Relaxed structures: amorphous Hf51Ti27Zr22 oxide

A learned potential made each cell by melting and quenching, and DFT then relaxed it at 0 K.

A cell of the glass, with its volume free (Hf17O68Ti9Zr8), relaxed in r2SCAN+rVV10:
102
Lattice="10.613 0 0 0 10.613 0 0 0 10.613" pbc="T T T"
O 4.003 0.392 0.02
O 6.457 0.78 0.335
O 6.471 5.243 0.318
Zr 5.47 7.117 0.396
O 10.147 1.884 0.461
Ti 10.247 7.808 0.554
O 9.832 6.014 0.655
O 4.872 3.235 0.756
O 8.734 3.722 0.871
Zr 2.988 9.41 0.899
Hf 1.451 1.53 0.973
Ti 5.018 1.424 1.255
O 1.182 3.968 1.287
O 1.327 8 1.349
O 7.267 7.338 1.472
O 4.528 8.368 1.721
Zr 3.439 4.516 1.771
Hf 7.922 5.363 1.764
O 8.359 0.837 1.945
O 3.025 2.388 2.087
O 1.529 10.415 2.073
Ti 9.209 2.418 2.192
O 4.847 5.865 2.206
O 9.676 8.406 2.298
O 4.003 0.129 2.479
O 0.376 2.128 2.825
O 6.545 9.729 2.818
O 5.791 1.862 2.945
Ti 0.824 8.914 3.047
O 2.072 5.466 3.103
Ti 0.864 4.185 3.153
O 6.99 4.201 3.182
O 9.658 4.414 3.213
Hf 7.772 8.159 3.278
O 2.597 8.493 3.741
Zr 4.64 9.116 3.699
Hf 7.159 0.668 3.874
Hf 3.882 1.846 3.889
O 4.221 3.955 3.933
O 8.01 6.254 3.853
O 8.675 2.112 4.004
Hf 5.581 5.595 4.09
O 5.907 7.608 4.115
O 0.083 10.33 4.081
O 1.824 3.208 4.497
O 0.305 7.829 4.653
O 5.167 0.271 4.773
Hf 0.576 1.542 4.846
O 8.204 9.593 4.785
O 2.442 0.707 4.909
Zr 8.309 4.094 4.882
O 3.899 6.127 5.321
Zr 2.226 7.524 5.578
Hf 9.987 9.282 5.718
Hf 3.041 4.353 5.795
O 6.439 4.754 5.826
O 4.067 2.408 5.932
O 10.085 3.206 5.877
O 4.078 8.726 5.908
O 1.323 5.623 6.012
O 7.512 2.361 6.151
O 10.231 0.608 6.401
Zr 3.758 0.084 6.471
O 9.011 5.346 6.553
O 1.426 9.13 6.651
Hf 5.742 2.791 7.062
O 1.643 3.388 7.129
Ti 0.131 4.63 7.117
O 5.605 0.756 7.217
O 6.738 7.775 7.192
Zr 9.037 1.934 7.587
Hf 7.289 5.849 7.614
O 9.556 8.815 7.633
O 3.987 4.181 7.68
O 2.889 7.015 7.682
O 2.274 0.879 7.783
Hf 4.785 7.914 7.905
O 6.688 4.073 8.345
O 4.037 9.728 8.28
Ti 2.739 2.563 8.357
O 9.86 3.558 8.498
Hf 0.822 9.952 8.494
Ti 8.071 8.517 8.702
O 7.52 10.288 8.693
O 5.407 6.229 8.845
O 9.996 0.633 8.887
O 4.707 2.276 8.914
O 0.866 5.366 8.957
O 7.822 1.999 9.143
O 8.299 6.707 9.059
Hf 5.564 0.173 9.17
Ti 2.208 6.726 9.316
O 0.848 8.015 9.46
Hf 5.13 4.292 9.64
O 5.98 8.639 9.613
O 1.792 2.749 9.852
O 3.519 7.876 10.061
Hf 10.485 4.148 10.342
O 1.565 10.512 10.252
Hf 8.523 0.591 10.393
O 9.069 9.098 10.359
O 3.438 5.335 10.46

A cell of the glass, with its volume free (Hf17O66Ti9Zr7), relaxed in r2SCAN+rVV10:
99
Lattice="10.7816 0 0 0 10.7816 0 0 0 10.7816" pbc="T T T"
Hf 9.601 1.407 0.07
O 5.325 4.109 0.121
Hf 7.86 9.037 0.077
Ti 6.334 5.773 0.197
O 3.864 9.202 0.39
O 9.47 10.221 0.415
O 7.833 2.137 0.524
O 6.349 7.693 0.534
Ti 6.149 2.49 0.728
O 1.76 6.34 0.684
O 2.507 0.715 0.978
O 4.475 6.161 1.026
Zr 2.576 4.631 1.158
O 8.974 7.524 1.283
O 5.323 0.915 1.425
Zr 9.3 5.541 1.371
Ti 4.624 7.873 1.537
O 0.837 8.999 1.502
O 10.562 1.2 1.844
O 0.975 3.652 2.049
O 7.286 5.83 2.056
O 7.813 9.651 2.133
Hf 1.398 7.227 2.421
Hf 1.661 1.676 2.506
O 6.159 3.17 2.527
Zr 9.934 10.017 2.458
O 3.4 3.134 2.633
O 3.18 8.296 2.736
O 10.696 5.934 2.898
O 8.927 4.083 3.04
O 2.68 5.645 2.992
Zr 7.71 7.838 3.05
O 5.636 7.992 3.127
Zr 4.892 1.645 3.317
O 3.273 0.539 3.583
O 0.867 10.572 3.691
Hf 7.054 4.595 3.751
O 9.595 8.361 3.848
O 9.168 0.363 4.075
Hf 10.666 4.085 4.116
Ti 3.48 4.436 4.127
O 5.061 5.44 4.172
Zr 2.612 9.519 4.308
O 1.035 2.337 4.352
O 1.381 7.842 4.497
O 6.308 1.043 4.575
O 7.364 6.473 4.585
O 4.457 2.948 4.928
O 7.118 9.106 5.001
Hf 5.371 7.291 5.092
O 1.982 4.553 5.223
Ti 7.771 10.728 5.215
Hf 0.145 0.839 5.335
O 10.065 5.428 5.419
Hf 10.488 7.343 5.432
O 9.677 2.605 5.614
O 4.137 8.96 5.557
O 7.105 3.931 5.665
O 1.827 10.357 6.182
Hf 5.722 2.257 6.323
O 3.815 6.292 6.396
O 9.371 0.003 6.481
O 7.394 1.238 6.757
O 6.226 6.815 6.86
O 4.639 0.764 6.986
O 10.065 8.473 7.002
Hf 2.169 5.107 7.143
Ti 9.011 1.978 7.219
O 0.983 6.678 7.233
Hf 7.253 5.111 7.333
Hf 3.5 10.041 7.329
O 0.283 1.429 7.426
O 5.651 3.762 7.717
O 2.833 3.093 7.771
O 8.986 5.946 8.025
Ti 4.664 6.727 8.049
O 8.396 3.492 8.152
O 0.489 4.224 8.159
O 4.198 8.387 8.303
Zr 10.217 10.225 8.309
Hf 10.48 7.298 8.7
O 3.46 5.463 8.806
O 8.957 0.89 8.938
Hf 1.259 2.474 8.944
O 6.148 5.944 9.138
Hf 4.272 3.538 9.182
Ti 9.627 4.525 9.206
O 8.985 8.647 9.239
O 0.902 8.897 9.186
O 3.234 10.755 9.233
O 0.644 0.637 9.828
O 5.16 1.837 9.89
O 6.312 10.136 10.135
O 10.45 3.116 10.199
O 10.329 5.917 10.248
O 2.573 3.267 10.367
Ti 4.754 0.066 10.527
O 8.05 4.875 10.603
Hf 1.884 9.932 10.729

A cell of the glass, with its volume free (Hf17O68Ti9Zr8), relaxed in r2SCAN+rVV10:
102
Lattice="10.7032 0 0 0 10.7032 0 0 0 10.7032" pbc="T T T"
Ti 2.58 8.629 0.075
Hf 0.582 5.41 0.259
Zr 7.326 9.761 0.258
O 4.578 5.094 0.536
O 0.654 1.144 0.625
Hf 8.277 6.775 0.617
Ti 10.323 10.41 0.634
Hf 4.556 0.653 0.963
Zr 6.48 4.074 1.102
O 8.636 0.422 1.209
O 3.326 2.422 1.189
O 6.012 2.057 1.481
O 9.888 5.94 1.635
O 2.1 5.689 1.684
O 3.349 8.263 1.702
O 7.833 8.365 1.81
O 0.521 3.724 2.006
O 8.197 3.117 2.104
O 7.503 5.615 2.126
Zr 4.021 6.236 2.126
O 10.659 9.33 2.083
Hf 1.629 1.824 2.189
O 6.013 10.324 2.156
O 3.163 0.259 2.472
Hf 7.509 1.25 2.676
O 5.334 4.482 2.852
Hf 9.116 4.56 3.13
Ti 1.628 4.667 3.243
O 5.26 7.596 3.303
O 0.27 0.914 3.386
Hf 4.089 9.497 3.507
Hf 7.115 8.669 3.722
O 8.345 10.407 3.747
O 3.219 5.587 3.871
O 1.912 2.974 4.011
Hf 10.279 9.646 4.014
O 0.231 5.359 4.191
Ti 5.815 3.797 4.424
O 6.78 1.999 4.514
O 9.634 3.02 4.496
O 3.143 8.171 4.612
O 5.785 9.925 4.65
O 7.604 4.435 4.685
O 8.82 8.212 4.719
O 4.435 2.548 4.984
O 0.717 8.153 4.995
Hf 0.418 1.848 5.226
O 3.472 10.625 5.224
Zr 4.539 6.84 5.379
O 6.522 7.414 5.507
O 0.751 10.556 5.495
O 5.076 4.853 5.741
Hf 5.223 0.806 5.856
Zr 0.848 6.385 5.889
Hf 8.187 2.799 6.029
Hf 2.168 9.287 6.147
O 9.42 1.173 6.25
O 2.791 5.753 6.329
Hf 3.429 3.633 6.459
O 9.753 6.403 6.599
Hf 8.191 7.687 6.609
O 1.52 2.855 6.674
O 7.045 1.179 6.958
O 3.965 8.009 7.007
O 9.573 3.647 7.304
O 4.455 2.098 7.408
O 6.841 3.557 7.53
O 9.752 9.02 7.502
O 1.389 7.769 7.562
O 7.258 9.174 7.608
O 4.874 10.447 7.734
O 0.828 5.255 7.95
O 7.85 6.033 7.889
O 2.094 10.305 7.864
Hf 8.765 0.148 8
Ti 9.653 5.237 8.204
O 3.63 4.479 8.328
O 5.281 6.43 8.346
Zr 2.978 6.487 8.365
Ti 6.148 1.962 8.576
Zr 5.535 8.628 8.605
Ti 3.333 0.501 8.718
Hf 0.585 2.929 8.672
Ti 6.452 5.085 8.654
O 10.178 1.31 8.784
Ti 0.008 8.298 8.932
O 2.381 2.029 9.017
O 7.358 0.856 9.419
O 3.788 8.018 9.593
O 9.825 6.834 9.73
O 4.699 1.548 9.831
O 5.884 3.526 9.756
O 9.989 4.228 9.777
O 9.187 9.615 9.897
Zr 3.66 3.394 10.127
O 1.711 6.908 10.067
O 7.052 7.937 10.053
O 1.731 3.989 10.201
O 0.837 9.259 10.238
O 7.389 5.267 10.316
O 5.468 9.9 10.329
O 3.04 10.417 10.478

A cell of the glass, with its volume free (Hf17O66Ti9Zr7), relaxed in r2SCAN+rVV10:
99
Lattice="10.5453 0 0 0 10.5453 0 0 0 10.5453" pbc="T T T"
Zr 6.526 1.186 0.219
O 0.857 5.919 0.261
O 3.716 7.716 0.337
O 2.985 4.05 0.439
O 6.141 7.705 0.357
Ti 2.638 0.512 0.805
O 4.433 1.488 0.927
O 8.061 2.233 0.977
Hf 7.272 4.309 1.008
O 0.283 8.247 1.14
Hf 10.103 2.241 1.193
Zr 9.692 6.525 1.211
O 10.018 0.183 1.346
O 1.61 1.817 1.31
O 9.433 4.344 1.383
Ti 7.024 8.973 1.372
O 5.354 5.302 1.462
Ti 4.861 6.993 1.725
O 6.259 0.011 1.961
Ti 3.482 4.429 2.201
O 7.961 6.039 2.321
O 8.526 8.498 2.37
O 3.132 10.298 2.523
O 3.281 6.329 2.678
O 6.005 7.949 2.821
O 4.674 3.221 2.933
O 7.374 3.746 2.876
Hf 4.612 1.072 3.026
O 10.323 2.697 3.149
O 0.007 6.102 3.127
Hf 10.207 9.612 3.093
O 2.149 4.186 3.451
Hf 9.241 4.438 3.516
O 1.279 8.446 3.728
O 8.766 0.299 3.902
Hf 7.74 7.31 4.012
O 0.834 0.48 4.063
Hf 1.727 6.356 4.166
O 3.091 1.669 4.447
Hf 6.187 3.617 4.41
O 5.861 1.613 4.499
Hf 1.197 2.497 4.532
Hf 2.443 9.956 4.681
O 4.587 10.098 4.735
O 5.524 5.458 4.809
O 8.189 3.042 4.912
O 9.302 8.439 4.88
O 8.475 5.697 4.987
O 0.165 4.291 5.122
Ti 8.611 1.35 5.294
O 3.206 8.068 5.283
O 6.617 8.064 5.453
Ti 5.013 8.602 5.833
O 2.839 5.633 5.923
O 0.601 6.769 6.02
O 10.312 1.799 6.193
Zr 4.896 1.194 6.323
O 7.251 0.782 6.424
O 5.576 3.308 6.388
Ti 9.717 5.111 6.493
O 1.155 9.258 6.459
Ti 10 8.362 6.574
O 2.94 0.493 6.666
Zr 4.728 5.304 6.675
Hf 2.295 7.353 7.068
O 5.311 9.819 7.223
O 8.514 3.797 7.295
O 4.515 7.284 7.289
O 9.173 6.756 7.415
O 6.693 5.633 7.526
O 8.978 9.476 7.65
O 0.25 4.388 7.793
Zr 7.209 10.269 8.136
Hf 9.821 2.427 8.157
O 5.412 1.78 8.339
Hf 6.703 3.618 8.317
Hf 1.834 10.385 8.277
O 2.513 3.198 8.384
O 6.83 8.164 8.43
O 4.796 4.415 8.571
Ti 7.811 6.634 8.637
O 3.001 8.745 8.553
O 2.302 6.228 8.745
O 0.561 8.359 8.715
O 7.949 1.754 8.846
O 0.022 0.601 8.871
Zr 4.936 8.372 9.205
Hf 1.464 4.484 9.425
O 3.011 0.961 9.486
Hf 4.01 2.757 9.598
O 7.778 5.044 9.721
O 5.584 10.128 9.741
O 0.006 3.071 9.939
O 8.861 7.531 10.149
Zr 9.909 9.48 10.128
Hf 1.802 7.662 10.246
O 6.029 3.174 10.363
O 7.911 10.042 10.417
O 1.616 9.778 10.459
